Relaxed structures from a DFT study of the reaction Cl* + H* → HCl(g) (recombinative desorption) at a threefold atom at the trench's edge and the dimer atom that it bears (Ga-Cl and As-H) on otherwise clean GaAs(001)-β2(2×4)

They can include metastable forms and reference structures, such as a clean host or a free molecule. Learned potentials proposed many of the starting structures, and made any amorphous part.

A slab (As56ClGa44H25), relaxed in r2SCAN+rVV10 with the first 56 atoms held:
126
Lattice="15.9741 0 0 0 15.9741 0 0 0 22.5" pbc="T T F"
H 0.833 0 6
H 3.16 0 6
H 7.154 0 6
H 8.82 0 6
H 11.147 0 6
H 15.141 0 6
H 3.16 3.994 6
H 4.827 3.994 6
H 7.154 3.994 6
H 11.147 3.994 6
H 12.814 3.994 6
H 15.141 3.994 6
H 0.833 7.987 6
H 3.16 7.987 6
H 7.154 7.987 6
H 8.82 7.987 6
H 11.147 7.987 6
H 15.141 7.987 6
H 3.16 11.981 6
H 4.827 11.981 6
H 7.154 11.981 6
H 11.147 11.981 6
H 12.814 11.981 6
H 15.141 11.981 6
As 1.997 0 6.994
As 5.99 0 6.994
As 9.984 0 6.994
As 13.977 0 6.994
As 1.997 3.994 6.994
As 5.99 3.994 6.994
As 9.984 3.994 6.994
As 13.977 3.994 6.994
As 1.997 7.987 6.994
As 5.99 7.987 6.994
As 9.984 7.987 6.994
As 13.977 7.987 6.994
As 1.997 11.981 6.994
As 5.99 11.981 6.994
As 9.984 11.981 6.994
As 13.977 11.981 6.994
Ga 1.997 1.997 8.406
Ga 5.99 1.997 8.406
Ga 9.984 1.997 8.406
Ga 13.977 1.997 8.406
Ga 1.997 5.99 8.406
Ga 5.99 5.99 8.406
Ga 9.984 5.99 8.406
Ga 13.977 5.99 8.406
Ga 1.997 9.984 8.406
Ga 5.99 9.984 8.406
Ga 9.984 9.984 8.406
Ga 13.977 9.984 8.406
Ga 1.997 13.977 8.406
Ga 5.99 13.977 8.406
Ga 9.984 13.977 8.406
Ga 13.977 13.977 8.406
As 4.014 2.006 9.806
As 11.973 1.963 9.76
As 0.047 2.077 9.758
As 8.004 2.085 9.808
As 8.002 5.905 9.803
As 4.014 5.979 9.809
As 11.974 9.949 9.759
As 4.013 10.001 9.804
As 8.005 10.048 9.811
As 0.048 10.062 9.757
As 8.004 13.895 9.808
As 4.014 13.968 9.81
As 12.048 5.99 9.915
As 15.955 5.953 9.897
As 15.957 13.941 9.895
As 12.048 13.978 9.902
Ga 8.06 0.004 11.071
Ga 4.065 7.992 11.144
Ga 8.075 7.965 11.084
Ga 4.076 0.001 11.158
Ga 12.334 0.072 11.227
Ga 15.78 0.106 11.159
Ga 12.316 8.071 11.246
Ga 15.765 8.093 11.159
Ga 12.185 3.875 11.291
Ga 15.899 3.92 11.349
Ga 4.09 3.989 11.282
Ga 12.212 11.875 11.263
Ga 15.914 11.91 11.343
Ga 4.097 11.984 11.288
Ga 8.054 11.971 11.344
Ga 8.068 4.005 11.356
As 1.949 0.015 12.45
As 1.94 8.01 12.442
As 10.143 7.968 12.426
As 10.151 15.971 12.42
As 6.089 0 12.462
As 6.077 7.996 12.452
As 14.078 0.727 12.816
As 14.033 3.268 12.826
As 2.08 3.987 12.757
As 6.058 3.97 12.83
As 10.079 3.971 12.76
As 14.075 8.724 12.827
As 14.039 11.264 12.811
As 2.086 11.985 12.758
As 6.063 11.985 12.84
As 10.091 11.98 12.769
Ga 9.49 1.843 13.814
Ga 2.681 1.851 13.824
Ga 2.621 6.143 13.797
Ga 2.667 9.848 13.815
Ga 9.512 9.838 13.795
Ga 2.668 14.135 13.805
Ga 9.467 14.123 13.801
Ga 10.067 6.109 14.009
Ga 5.914 6.164 14.031
Ga 6.08 1.78 14.115
Ga 6.049 9.79 14.089
Ga 6.075 14.184 14.102
As 8.017 6.835 15.213
Cl 11.794 6.173 15.332
As 4.133 1.246 15.617
As 8.036 1.249 15.616
As 4.075 6.734 15.603
As 4.118 9.245 15.61
As 8.024 9.288 15.597
As 4.126 14.712 15.604
As 8.026 14.712 15.613
H 8.051 6.37 16.647
